Relaxed structures: F-43m InP(100) on Pa-3 PtAs2(100)

2 cells of InP(100) on 1 of PtAs2(100), with [001] along [010]; the film is strained by +1.9% and +1.9% in the plane and −2.3% along its normal. The learned potential PET-MAD placed the film on the substrate, for up to three pairs of terminations. DFT then relaxed up to 6 Å on each side of the interface, with the rest of the substrate held and the rest of the film rigid, and the same atoms of each slab alone.

The interface (32 As, 16 In, 16 P and 16 Pt atoms), relaxed in r2SCAN+rVV10:
80
Lattice="5.9958 0 0 0 5.9958 0 0 0 60.48" pbc="T T F"
As 5.226 0.824 7.796
As 3.763 3.82 7.794
Pt 3.057 0.02 8.576
Pt 5.935 3.022 8.574
As 2.292 2.333 9.032
As 0.704 5.333 9.031
As 5.29 2.29 10.786
As 3.699 5.289 10.79
Pt 2.99 2.991 11.437
Pt 0.005 5.99 11.437
As 2.287 0.707 12.127
As 0.707 3.704 12.125
As 5.299 0.697 13.737
As 3.695 3.695 13.737
Pt 2.998 0 14.434
Pt 0 2.998 14.434
As 2.301 2.301 15.131
As 0.697 5.299 15.131
As 5.299 2.301 16.734
As 3.695 5.299 16.734
Pt 0 0 17.432
Pt 2.998 2.998 17.432
As 2.301 0.697 18.129
As 0.697 3.695 18.129
As 5.299 0.697 19.732
As 3.695 3.695 19.732
Pt 2.998 0 20.429
Pt 0 2.998 20.429
As 2.301 2.301 21.127
As 0.697 5.299 21.127
As 5.299 2.301 22.73
As 3.695 5.299 22.73
Pt 0 0 23.427
Pt 2.998 2.998 23.427
As 2.301 0.697 24.125
As 0.697 3.695 24.125
As 5.292 0.706 25.727
As 3.688 3.695 25.728
Pt 0.001 3.01 26.402
Pt 2.994 5.992 26.419
As 2.288 2.297 27.102
As 0.704 5.307 27.099
As 5.319 2.395 28.749
As 3.708 5.294 28.79
Pt 5.965 0.091 29.418
Pt 3.03 3.011 29.442
As 2.216 0.775 30.019
As 0.808 3.868 30.123
In 4.704 1.499 31.405
P 2.754 0.091 32.302
P 0.138 3.345 32.326
In 1.628 1.836 33.745
In 4.548 4.814 33.679
P 0.028 0.363 35.146
P 3.074 3.351 35.188
In 4.536 1.841 36.611
In 1.539 4.839 36.611
P 3.037 0.342 38.049
P 0.04 3.34 38.049
In 1.539 1.841 39.487
In 4.536 4.839 39.487
P 0.04 0.342 40.925
P 3.037 3.34 40.925
In 4.536 1.841 42.363
In 1.539 4.839 42.363
P 3.037 0.342 43.801
P 0.04 3.34 43.801
In 1.539 1.841 45.239
In 4.536 4.839 45.239
P 0.04 0.342 46.677
P 3.037 3.34 46.677
In 4.536 1.841 48.115
In 1.539 4.839 48.115
P 3.034 0.337 49.546
P 0.046 3.345 49.549
In 1.54 1.84 51.001
In 4.535 4.84 51.004
P 5.843 0.538 52.524
P 3.222 3.154 52.525
In 1.527 4.838 52.699

The strained slab of F-43m InP(100) alone (16 In and 16 P atoms), relaxed in r2SCAN+rVV10:
32
Lattice="5.9958 0 0 0 5.9958 0 0 0 34.56" pbc="T T F"
In 4.541 1.87 6.881
P 2.858 0.186 7.101
P 0.229 3.553 7.101
In 1.543 1.869 8.635
In 4.54 4.867 8.635
P 0.043 0.37 10.093
P 3.044 3.365 10.094
In 4.54 1.867 11.53
In 1.543 4.865 11.53
P 3.042 0.368 12.969
P 0.044 3.366 12.969
In 1.543 1.867 14.407
In 4.54 4.865 14.407
P 0.044 0.368 15.845
P 3.042 3.366 15.845
In 4.54 1.867 17.283
In 1.543 4.865 17.283
P 3.042 0.368 18.721
P 0.044 3.366 18.721
In 1.543 1.867 20.159
In 4.54 4.865 20.159
P 0.044 0.368 21.597
P 3.042 3.366 21.597
In 4.54 1.867 23.035
In 1.543 4.865 23.035
P 3.038 0.363 24.465
P 0.05 3.371 24.468
In 1.545 1.865 25.921
In 4.539 4.866 25.923
P 5.847 0.564 27.444
P 3.226 3.179 27.444
In 1.531 4.864 27.619

The interface (32 As, 16 In, 16 P and 16 Pt atoms), relaxed in r2SCAN+rVV10:
80
Lattice="5.9958 0 0 0 5.9958 0 0 0 60.48" pbc="T T F"
As 5.226 0.824 7.011
As 3.763 3.82 7.009
Pt 3.057 0.02 7.79
Pt 5.935 3.022 7.789
As 2.292 2.333 8.247
As 0.704 5.333 8.246
As 5.29 2.29 10.001
As 3.699 5.289 10.005
Pt 2.99 2.991 10.651
Pt 0.005 5.99 10.652
As 2.287 0.707 11.342
As 0.707 3.704 11.34
As 5.299 0.697 12.951
As 3.695 3.695 12.951
Pt 2.998 0 13.649
Pt 0 2.998 13.649
As 2.301 2.301 14.346
As 0.697 5.299 14.346
As 5.299 2.301 15.949
As 3.695 5.299 15.949
Pt 0 0 16.646
Pt 2.998 2.998 16.646
As 2.301 0.697 17.344
As 0.697 3.695 17.344
As 5.299 0.697 18.947
As 3.695 3.695 18.947
Pt 2.998 0 19.644
Pt 0 2.998 19.644
As 2.301 2.301 20.342
As 0.697 5.299 20.342
As 5.299 2.301 21.945
As 3.695 5.299 21.945
Pt 0 0 22.642
Pt 2.998 2.998 22.642
As 2.301 0.697 23.339
As 0.697 3.695 23.339
As 5.297 0.699 24.949
As 3.709 3.704 24.929
Pt 0.005 2.994 25.641
Pt 2.998 5.991 25.641
As 2.298 2.306 26.266
As 0.692 5.298 26.334
As 5.304 2.294 27.987
As 3.713 5.269 27.991
Pt 2.987 2.971 28.512
Pt 5.959 5.972 28.68
As 2.212 0.744 29.207
As 0.736 3.736 29.348
P 3.305 2.032 30.716
In 5.044 0.252 31.25
In 1.5 3.285 31.919
P 3.243 4.918 32.893
P 0.059 1.69 33.186
In 1.743 0.295 34.483
In 4.585 3.359 34.465
P 3.176 1.811 35.921
P 0.179 4.809 35.921
In 4.676 0.312 37.359
In 1.678 3.31 37.359
P 0.179 1.811 38.797
P 3.176 4.809 38.797
In 1.678 0.312 40.235
In 4.676 3.31 40.235
P 3.176 1.811 41.673
P 0.179 4.809 41.673
In 4.676 0.312 43.111
In 1.678 3.31 43.111
P 0.179 1.811 44.549
P 3.176 4.809 44.549
In 1.678 0.312 45.987
In 4.676 3.31 45.987
P 3.176 1.811 47.425
P 0.179 4.809 47.425
In 4.659 0.333 48.862
In 1.697 3.292 48.858
P 0.18 1.816 50.324
P 3.178 4.807 50.322
In 5.037 3.67 51.687
In 1.327 5.954 51.676
P 0.16 4.847 53.497

The strained slab of F-43m InP(100) alone (16 In and 16 P atoms), relaxed in r2SCAN+rVV10:
32
Lattice="5.9958 0 0 0 5.9958 0 0 0 38.4" pbc="T T F"
P 3.024 1.61 7.379
In 4.377 0.68 9.16
In 2.095 2.96 9.162
P 0.215 1.821 10.541
P 3.239 4.796 10.54
In 1.691 0.273 11.988
In 4.714 3.298 12.012
P 3.205 1.785 13.442
P 0.207 4.782 13.442
In 4.704 0.286 14.88
In 1.706 3.284 14.88
P 0.207 1.785 16.318
P 3.205 4.782 16.318
In 1.706 0.286 17.756
In 4.704 3.284 17.756
P 3.205 1.785 19.194
P 0.207 4.782 19.194
In 4.704 0.286 20.632
In 1.706 3.284 20.632
P 0.207 1.785 22.07
P 3.205 4.782 22.07
In 1.706 0.286 23.508
In 4.704 3.284 23.508
P 3.205 1.785 24.946
P 0.207 4.782 24.946
In 4.687 0.306 26.382
In 1.725 3.265 26.378
P 0.209 1.789 27.845
P 3.206 4.78 27.843
In 5.065 3.644 29.207
In 1.355 5.927 29.197
P 0.189 4.82 31.018
